Relaxed crystal structures

Li3Sn (Fm-3m), relaxed in PBEsol:
{"group": "Fm-3m", "cell": {"a": 6.507}, "sites": [["Sn", "4a", 0, 0, 0], ["Li", "4b", 0.5, 0.5, 0.5], ["Li", "8c", 0.25, 0.25, 0.25]]}

Li3Sn (P63/mmc), relaxed in r2SCAN:
{"group": "P6_3/mmc", "cell": {"a": 4.705, "c": 8.503}, "sites": [["Sn", "2c", "1/3", "2/3", 0.25], ["Li", "2b", 0, 0, 0.25], ["Li", "4f", "1/3", "2/3", 0.5856]]}

Li3Sn (R-3m), relaxed in r2SCAN:
{"group": "R-3m", "cell": {"a": 4.687, "c": 45.213}, "sites": [["Sn", "6c", 0, 0, 0.0317], ["Li", "6c", 0, 0, 0.0941], ["Li", "6c", 0, 0, 0.1529], ["Sn", "6c", 0, 0, 0.2161], ["Li", "6c", 0, 0, 0.2783], ["Li", "6c", 0, 0, 0.3404], ["Li", "6c", 0, 0, 0.404], ["Li", "6c", 0, 0, 0.4649]]}

Li3Sn (P3m1), relaxed in r2SCAN:
{"group": "P3m1", "cell": {"a": 4.716, "c": 11.091}, "sites": [["Sn", "1a", 0, 0, 0], ["Li", "1b", "1/3", "2/3", 0.1168], ["Li", "1c", "2/3", "1/3", 0.1562], ["Sn", "1a", 0, 0, 0.263], ["Li", "1b", "1/3", "2/3", 0.3629], ["Li", "1c", "2/3", "1/3", 0.3995], ["Li", "1a", 0, 0, 0.5148], ["Sn", "1b", "1/3", "2/3", 0.6197], ["Li", "1c", "2/3", "1/3", 0.6473], ["Li", "1a", 0, 0, 0.7464], ["Li", "1b", "1/3", "2/3", 0.8744], ["Li", "1c", "2/3", "1/3", 0.9124]]}
